Relaxed surfaces of Ca16CuSi7O32 (P1)

Miller indices refer to the conventional cell with roughly a = 8.7 Å, b = 10.4 Å, c = 8.7 Å, alpha = 73.3°, beta = 101.5°, gamma = 73.3°. A slab's termination, or an adsorbate's site, needn't be the most stable one. Unless it was free, the lattice is the bulk crystal's, which may come from another functional.

A (111) slab (32 Ca, 2 Cu, 64 O and 14 Si atoms, net moment 4 μB), relaxed in r2SCAN with the first 48 atoms held:
112
Lattice="11.4925 0 0 -3.5659 10.9491 0 0 0 25.9414" pbc="T T F"
O 3.277 4.588 11.061
O 7.248 10.016 11.078
Ca 5.684 4.278 11.412
O 0.07 8.233 11.43
Ca 6.359 0.895 11.545
O 7.571 2.747 11.508
Si 1.713 4.781 11.526
Ca -1.137 6.331 11.496
Ca -1.846 9.727 11.475
Si 5.681 10.245 11.535
Si 1.183 9.361 11.741
Ca -0.406 1.624 11.764
Ca 2.976 2.025 11.788
O 0.99 3.37 11.803
Si 8.697 3.864 11.773
Ca 3.56 7.094 11.755
O 4.946 8.846 11.835
Ca 6.952 7.484 11.861
O 8.01 5.286 12.233
O 0.486 10.781 12.2
O 9.4 0.154 12.931
O 9.751 3.36 12.917
O 1.839 5.63 12.931
O 2.205 8.824 12.898
O 4.768 2.855 13.01
O 1.279 0.488 13.07
O 5.247 5.955 13.065
O -2.638 8.244 13.164
O -0.897 6.297 13.834
O 6.651 0.667 13.853
O 2.13 2.746 14.197
Ca 0.134 4.072 14.22
Ca 3.509 4.505 14.244
O 6.126 8.192 14.201
Ca 4.099 9.496 14.23
Ca 7.496 9.969 14.247
Cu 5.883 2.3 14.276
Si -1.584 7.724 14.294
Si 1.424 1.33 14.478
Ca 8.356 5.278 14.543
Si 5.395 6.783 14.477
Ca 0.802 10.703 14.54
Ca 8.935 1.809 14.551
Ca 1.411 7.32 14.578
O -0.462 8.835 14.601
O 7.16 3.405 14.724
O -0.148 1.539 14.932
O 3.826 7.008 14.93
O 4.378 2.07 7.696
O 8.235 7.305 7.703
O 0.786 0.243 7.888
O 4.726 5.774 7.869
O -0.491 6.35 8.133
Ca 3.09 0.18 8.204
Ca 6.966 5.535 8.194
O 1.455 2.881 8.415
O 5.451 8.392 8.424
Cu -1.729 7.575 8.514
O 6.642 0.859 8.602
O 6.669 3.417 8.573
Ca 3.443 3.953 8.611
O -0.543 8.972 8.554
Si 5.649 2.126 8.691
Ca 7.504 9.305 8.717
Si 0.767 1.48 8.932
Si 4.775 6.993 8.937
Ca -0.255 4.258 8.995
Ca 3.727 9.746 9.055
Ca 1.056 7.628 9.317
O 10.762 1.905 9.43
Ca 8.484 2.141 9.352
O 3.292 7.389 9.472
O 8.869 7.896 10.119
O 1.713 0.899 10.173
O 4.934 2.292 10.19
O 5.734 6.374 10.153
O 9.451 4.21 10.359
O 0.85 5.61 10.434
O 1.989 9.688 10.379
O 8.425 0.16 10.455
O 2.263 0.482 15.562
O 6.212 5.936 15.574
O -2.345 7.392 15.685
O 9.704 3.786 15.845
O 5.357 10.65 15.84
O 5.347 1.72 15.934
O 1.427 5.184 15.861
O 2.14 9.21 15.87
O 3.864 4.115 16.532
O 7.806 9.683 16.585
Ca 6.161 3.937 16.736
Ca -1.397 9.41 16.692
Ca 3.397 1.797 16.997
Ca 7.356 7.313 16.957
Si 2.377 4.54 17.068
Si 6.293 10.052 17.088
Ca -0.359 2.119 17.383
Si 8.994 3.965 17.354
O 8.009 5.244 17.411
Ca 3.625 7.614 17.387
Si 1.426 9.387 17.377
O 0.421 10.653 17.439
O 8 2.662 17.523
O 0.428 8.08 17.536
O 1.669 3.15 17.577
O 5.625 8.632 17.567
Ca 7.513 0.492 17.685
Ca 0.134 5.908 17.885
O 9.826 0.314 18.152
O 2.422 5.736 18.158
O -1.208 4.055 18.325
O 2.717 9.508 18.338

A (111) slab (32 Ca, 2 Cu, 64 O and 14 Si atoms, net moment 5.9 μB), relaxed in r2SCAN with the first 48 atoms held:
112
Lattice="11.4925 0 0 -3.5659 10.9491 0 0 0 25.8699" pbc="T T F"
O 6.651 0.667 11.026
O -0.897 6.297 11.007
Cu 5.883 2.3 11.449
O 2.13 2.746 11.37
Ca 0.134 4.072 11.393
Ca 3.509 4.505 11.417
O 6.126 8.192 11.375
Ca 4.099 9.496 11.403
Ca 7.496 9.969 11.42
Si -1.584 7.724 11.467
Si 1.424 1.33 11.651
Ca 8.935 1.809 11.724
Ca 8.356 5.278 11.716
Si 5.395 6.783 11.65
Ca 0.802 10.703 11.713
Ca 1.411 7.32 11.751
O -0.462 8.835 11.774
O 7.16 3.405 11.897
O -0.148 1.539 12.105
O 3.826 7.008 12.103
O 2.227 0.495 12.801
O 6.192 5.939 12.796
O -2.358 7.303 12.86
O 5.153 1.691 13.01
O 9.91 3.989 13.032
O 2.345 9.391 13.04
O 5.282 10.774 13.047
O 1.334 5.31 13.059
O 7.649 9.749 13.734
O 3.693 4.228 13.751
O 8.008 2.445 14.103
Ca 6.091 3.939 14.148
Ca -1.437 9.439 14.086
Ca 6.801 0.543 14.169
Si 2.126 4.457 14.208
Ca -0.762 6.056 14.218
O 0.45 7.908 14.181
Si 6.084 9.942 14.2
Ca 0.004 1.306 14.429
Si 9.121 3.573 14.414
Ca 3.965 6.785 14.438
Si 1.576 9.025 14.447
Ca 3.397 1.696 14.534
O 1.391 3.058 14.508
Ca 7.347 7.186 14.462
O 5.361 8.531 14.477
O 8.423 4.993 14.873
O 0.889 10.447 14.906
O 9.168 0.54 7.706
O 1.624 6.013 7.669
O 9.755 4.348 7.77
O 8.964 7.594 7.803
O 2.366 9.938 7.806
Ca 10.658 2.306 8.191
Ca 3.138 7.805 8.214
Ca -0.612 6.374 8.279
O 7.467 3.024 8.437
O 3.512 4.242 8.417
O 0.145 8.519 8.43
O 5.117 8.85 8.518
Ca 7.091 0.829 8.607
O 1.069 3.408 8.575
Si 1.989 4.776 8.644
O 7.504 9.885 8.742
Si 5.945 10.261 8.698
Si 8.644 4.059 8.907
Ca 5.705 4.355 8.862
Si 1.222 9.623 8.907
Ca -1.781 9.656 8.857
Ca 7.048 7.555 9.143
Ca 2.906 2.05 9.222
O 3.99 0.014 9.377
O 7.871 5.379 9.464
O 9.561 3.348 10.111
O 4.749 2.877 10.239
O 1.8 5.393 10.175
O 5.271 5.985 10.245
O 2.101 8.933 10.153
O 5.573 10.874 10.205
O 1.385 0.502 10.259
O -2.664 8.266 10.42
O 10.157 3.044 15.538
O 2.648 8.486 15.537
O 2.173 5.272 15.621
O 1.673 0.377 15.734
O 6.241 10.671 15.677
O 5.83 5.889 15.759
O -2.338 8.017 15.827
O 5.486 2.448 15.868
O 7.176 0.377 16.549
Ca 0.561 3.762 16.611
Ca 4.503 9.184 16.621
O -0.502 5.776 16.719
Ca 9.3 1.512 16.92
Cu -1 7.517 16.937
Ca 1.801 6.957 16.989
Ca 8.06 9.536 17.024
Si 6.39 1.721 17.055
Ca 7.882 4.923 17.118
Si 1.526 1.08 17.248
O 2.466 2.42 17.291
Si 5.536 6.548 17.268
O -0.019 1.565 17.405
O 3.993 7.031 17.383
O 6.442 7.928 17.358
Ca 0.461 10.536 17.449
O 7.56 2.783 17.503
Ca 4.4 3.506 17.706
O 0.31 8.375 17.792
O 5.285 1.418 18.194
O 5.923 5.306 18.234
O -1.682 10.782 18.198

A (010) slab (32 Ca, 2 Cu, 64 O and 14 Si atoms, net moment 4 μB), relaxed in r2SCAN with the first 56 atoms held:
112
Lattice="8.7176 0 0 1.7391 8.5656 0 0 0 32.7231" pbc="T T F"
Ca 6.002 3.261 12.117
Ca 2.554 7.545 12.137
O 1.043 1.358 12.218
O 6.298 5.637 12.212
O 8.607 3.77 12.725
O 5.061 7.996 12.712
Si 8.836 2.228 13.248
O 3.74 2.449 13.227
Si 5.347 6.468 13.249
Ca 5.724 0.006 13.327
O 9.038 6.827 13.331
Ca 2.272 4.262 13.38
O 7.414 1.492 13.458
O 3.953 5.699 13.482
O 6.165 3.459 14.496
O 2.525 7.782 14.534
Ca 2.488 0.698 14.599
Ca 7.76 5.014 14.608
O 0.899 2.444 14.682
O 6.134 6.689 14.677
Cu 4.588 2.79 14.84
Si 9.83 7.05 14.761
O 4.847 1.02 15.218
O 1.353 5.501 15.269
O 8.896 7.879 15.809
Ca 7.366 1.687 15.88
O 3.559 3.724 15.944
Ca 3.853 6.032 15.888
Ca 1.398 3.643 16.791
O 7.748 3.871 16.841
Ca 6.67 7.865 16.779
O 4.279 8.166 16.86
O 0.446 1.27 17.382
O 5.669 5.554 17.374
Si 1.906 0.698 17.888
O 6.084 1.401 17.946
Si 7.125 4.973 17.869
Ca 4.682 3.296 18.038
O 2.608 5.721 17.977
Ca 9.919 7.578 18.013
O 2.921 1.924 18.119
O 8.151 6.197 18.076
O 1.208 3.756 19.18
O 6.454 8.013 19.189
Ca 8.167 2.379 19.283
O 6.757 4.257 19.308
Ca 4.671 6.667 19.277
O 3.266 8.538 19.32
Si 5.722 0.687 19.386
Si 2.231 4.98 19.395
O 7.188 0.135 19.894
O 3.683 4.409 19.92
O 5.105 1.797 20.415
O 1.594 6.079 20.421
Ca 2.719 2.017 20.506
Ca 7.925 6.264 20.476
Ca 1.845 2.798 7.719
Ca 7.073 7.068 7.716
O 8.398 3.034 7.819
O 4.91 7.317 7.802
O 1.079 0.526 8.01
O 6.309 4.803 8.029
Si 2.528 0.016 8.55
O 6.462 0.495 8.575
O 3.52 1.324 8.573
Si 7.758 4.296 8.575
O 2.958 4.796 8.588
O 8.747 5.606 8.594
Ca 5.413 2.57 8.812
Ca 1.916 6.865 8.816
Ca 8.652 1.642 9.86
Ca 5.158 5.928 9.853
O 1.786 2.924 10.038
O 7.007 7.21 10.036
O 7.368 3.707 10.09
Si 2.761 4.208 10.098
O 3.869 7.996 10.068
Si 7.992 8.485 10.087
O 4.266 3.733 10.569
O 9.487 8.008 10.585
O 5.653 1.117 11.035
O 2.171 5.397 11.063
Ca 3.202 1.28 11.215
Ca 8.447 5.59 11.238
Ca 1.947 8.209 21.323
Ca 5.504 3.929 21.402
O 0.51 2.046 21.455
O 5.657 6.368 21.562
O 8.081 4.475 22
O 2.835 0.265 22.117
Si 8.281 2.913 22.467
O 6.826 2.226 22.597
O 3.551 3.286 22.583
Si 4.704 7.253 22.571
O 8.527 7.476 22.565
O 3.192 6.674 22.687
Ca 5.176 0.69 22.782
Ca 1.758 4.913 22.753
Ca 7.234 5.913 23.789
O 8.975 2.986 23.943
Ca 2.033 1.512 24.071
Si 4.177 3.534 24.114
O 5.655 4.249 24.115
O 5.363 7.285 24.061
Cu 9.457 7.883 24.102
O 9.649 6.149 24.524
O 4.366 2.011 24.667
O 6.372 0.248 24.757
O 0.472 0.039 24.876
Ca 6.835 2.363 24.907
O 3.043 4.387 24.864
Ca 3.235 6.573 25.045

A (11-1) slab (32 Ca, 2 Cu, 64 O and 14 Si atoms, net moment 4 μB), relaxed in r2SCAN with the first 44 atoms held:
112
Lattice="11.0485 0 0 -0.8851 11.4811 0 0 0 26.7251" pbc="T T F"
O 8.298 6.242 11.172
O 2.754 6.288 11.163
Si 3.89 0.028 11.712
Si 9.447 0.014 11.735
Ca 6.573 1.633 11.806
Ca 1.05 1.673 11.767
O 4.215 1.624 11.959
O 9.773 1.608 11.972
Ca 3.601 4.002 12.28
Ca 9.2 3.989 12.277
O 9.977 7.848 12.276
O 4.45 7.859 12.306
Ca 0.413 9.685 12.291
Ca 5.963 9.72 12.277
Si 3.091 6.983 12.614
Si 8.624 6.973 12.613
O 0.38 5.092 12.966
O 5.896 5.13 12.988
O 7.374 7.935 13.04
O 1.836 7.93 13.057
O 2.677 10.754 13.101
O 8.278 10.758 13.136
O 1.249 0.273 13.492
O 6.646 0.25 13.588
O 1.929 3.043 13.675
O 7.456 3.073 13.668
O 3.393 5.886 13.751
O 8.949 5.892 13.759
Si 0.681 4 14.11
Si 6.205 4.022 14.111
Ca 8.842 1.298 14.449
O 4.839 3.159 14.435
O 10.359 3.15 14.433
Ca 3.38 1.279 14.461
Ca 0.185 6.951 14.489
Ca 5.696 6.999 14.475
O 5.109 9.395 14.745
O -0.386 9.244 14.776
Ca 2.762 9.321 14.839
Ca 8.33 9.371 14.861
Si 5.436 10.995 14.98
Cu -0.114 11.061 15.023
O 1.003 4.726 15.554
O 6.528 4.735 15.564
O -0.093 9.301 7.93
O 5.558 9.272 7.871
O 7.867 3.442 8.272
O 1.984 3.802 8.262
O 2.011 7.423 8.41
O 7.517 7.269 8.468
Ca 3.248 5.611 8.82
Si 0.606 8.135 8.778
Si 6.151 8.088 8.773
Ca 8.884 5.527 8.887
O 5.836 1.678 9.239
O 10.496 7.042 9.201
O 4.942 7.053 9.2
Ca 0.187 11.029 9.185
Ca 5.728 10.987 9.175
O 0.474 1.789 9.301
Cu 6.466 3.428 9.329
Si 0.975 3.367 9.43
Ca 3.664 2.237 9.576
Ca 9.253 2.162 9.575
O 10.63 4.155 9.844
O 4.915 4.103 10.034
Ca 8.875 8.502 10.02
Ca 3.336 8.521 10.057
O 1.007 8.87 10.244
O 6.55 8.859 10.223
O 2.587 0.165 10.713
O 1.991 3.377 10.739
O 7.652 3.393 10.712
O 8.107 0.145 10.77
O 4.208 10.738 10.902
O 9.733 10.739 10.881
Ca 5.986 6.337 11.122
Ca 0.469 6.371 11.133
Ca 3.31 4.676 15.637
Ca 8.833 4.655 15.655
O 5.132 0.273 15.812
O 10.541 0.438 15.933
O 7.34 7.682 15.94
O 1.842 7.623 15.969
O 6.759 10.857 15.955
O 1.288 10.634 16.146
O 2.76 2.062 16.507
O 8.256 2.156 16.498
Ca 0.435 2.491 16.692
Ca 5.947 2.495 16.686
O 4.247 6.807 16.889
O 9.724 6.805 16.924
Ca 0.134 8.765 17.122
Ca 5.652 8.751 17.141
Si 2.851 7.625 17.283
Si 8.344 7.661 17.264
O 8.903 9.215 17.403
O 4.325 3.91 17.535
O 3.42 9.172 17.454
O 9.864 3.902 17.583
Ca 2.79 11.407 17.573
Ca 8.207 11.434 17.58
Si 3.16 2.825 17.96
Si 8.652 2.86 17.982
Ca 0.474 5.376 18.013
Ca 5.97 5.399 17.989
O 1.769 3.578 18.312
O 7.27 3.638 18.31
O 1.813 7.185 18.432
O 7.264 7.267 18.398
O 3.832 1.667 18.84
O 9.217 1.664 18.88

A (001) slab (32 Ca, 2 Cu, 64 O and 14 Si atoms, net moment 6 μB), relaxed in r2SCAN with the first 55 atoms held:
112
Lattice="8.7404 0 0 -2.9399 9.9475 0 0 0 31.4055" pbc="T T F"
O 1.443 2.822 11.853
Ca 4.621 4.238 11.925
O 0.084 7.915 11.999
Ca 1.639 0.441 12.198
O 2.464 9.026 12.523
O -0.571 5.12 12.741
O 7.97 0.872 12.922
Si 1.049 8.574 13.142
O 2.656 5.198 13.241
Cu 2.153 3.418 13.367
O 6.084 8.537 13.453
Ca 5.506 1.237 13.623
O 5.698 5.608 13.607
Ca 3.885 7.178 13.723
O 3.836 2.846 13.794
O 0.277 9.839 13.863
Si 7.138 4.896 13.955
O 6.765 3.302 14.115
Si 5.31 9.798 14.179
O 1.298 7.54 14.398
O 1.184 3.225 14.808
O 3.906 9.328 14.814
Ca -1.096 7.922 15.098
O 0.465 0.508 15.326
O -0.977 5.464 15.355
Ca 4.655 4.222 15.47
Ca 1.41 5.486 15.559
Ca 2.682 1.381 15.73
Ca -0.657 2.666 15.935
O 5.049 1.349 16.005
O 3.592 6.366 15.958
Ca 2.201 8.858 16.195
O 5.945 7.492 16.486
O 2.863 3.606 16.69
O -0.208 9.259 16.904
Si 4.542 7.016 17.115
O 6.052 3.532 17.23
Si 5.676 1.934 17.392
O 0.849 6.974 17.428
Ca -2.722 9.642 17.548
O 0.393 4.029 17.622
O 7.146 1.263 17.715
Ca -1.392 5.593 17.707
O 3.741 8.256 17.837
Si 1.859 3.349 17.928
O 1.492 1.751 18.08
Si 0.063 8.227 18.159
O 4.812 5.969 18.356
O 4.677 1.696 18.629
O -1.34 7.738 18.775
Ca 2.403 6.379 19.073
O 2.528 3.917 19.308
O 1.012 8.88 19.315
Ca -0.563 2.606 19.47
Ca 4.904 3.902 19.57
O 5.3 9.801 7.92
O 7.06 4.061 7.996
Ca 6.096 7.713 8.084
Ca 6.84 1.651 8.296
O 1.977 0.698 8.534
Ca 4.923 4.444 8.538
O 4.339 6.6 8.546
Si 0.541 0.306 9.096
O 4.467 2.436 9.056
O -0.996 6.57 9.065
Si -1.11 4.939 9.269
O 5.573 0.193 9.594
Ca 2.038 2.784 9.651
Ca 0.502 8.734 9.758
O -0.241 1.487 9.918
O 0.246 4.317 9.876
Si 3.496 6.487 9.94
O 2.07 7.194 9.941
O 3.261 4.854 10.169
O -2.243 8.985 10.169
Si 4.74 1.405 10.294
O 6.404 4.785 10.404
O 3.344 0.884 10.895
Ca 4.152 9.394 11.093
O 4.391 7.017 11.225
O 5.651 2.119 11.446
Ca 1.185 5.685 11.47
Ca -2.039 6.924 11.57
Ca -0.868 2.954 11.689
Ca 3.16 9.87 19.735
Ca 2.857 1.187 19.886
O 7.124 4.731 19.879
O 5.49 9.73 19.984
Ca 5.682 7.384 20.162
O 0.729 5.923 20.402
O 6.454 2.033 20.937
Si -0.69 5.459 21.009
O 3.342 7.852 21.106
O 0.839 2.111 21.206
O 4.225 5.387 21.332
O 3.87 2.571 21.399
Cu 0.562 0.254 21.526
O -0.739 9.638 21.52
Ca 2.055 4.097 21.601
Ca 0.747 7.975 21.577
O -1.508 6.699 21.672
Si 5.206 1.935 22.049
Si 3.512 6.593 22.179
O 5.072 0.314 22.305
O -0.429 4.465 22.274
Ca 7.921 2.435 22.819
O 2.069 6.254 22.767
Ca 5.951 5.202 22.97
O 8.441 0.308 23.11
O 5.753 2.853 23.302
O 4.578 7.012 23.335
Ca 3.735 9.101 23.326
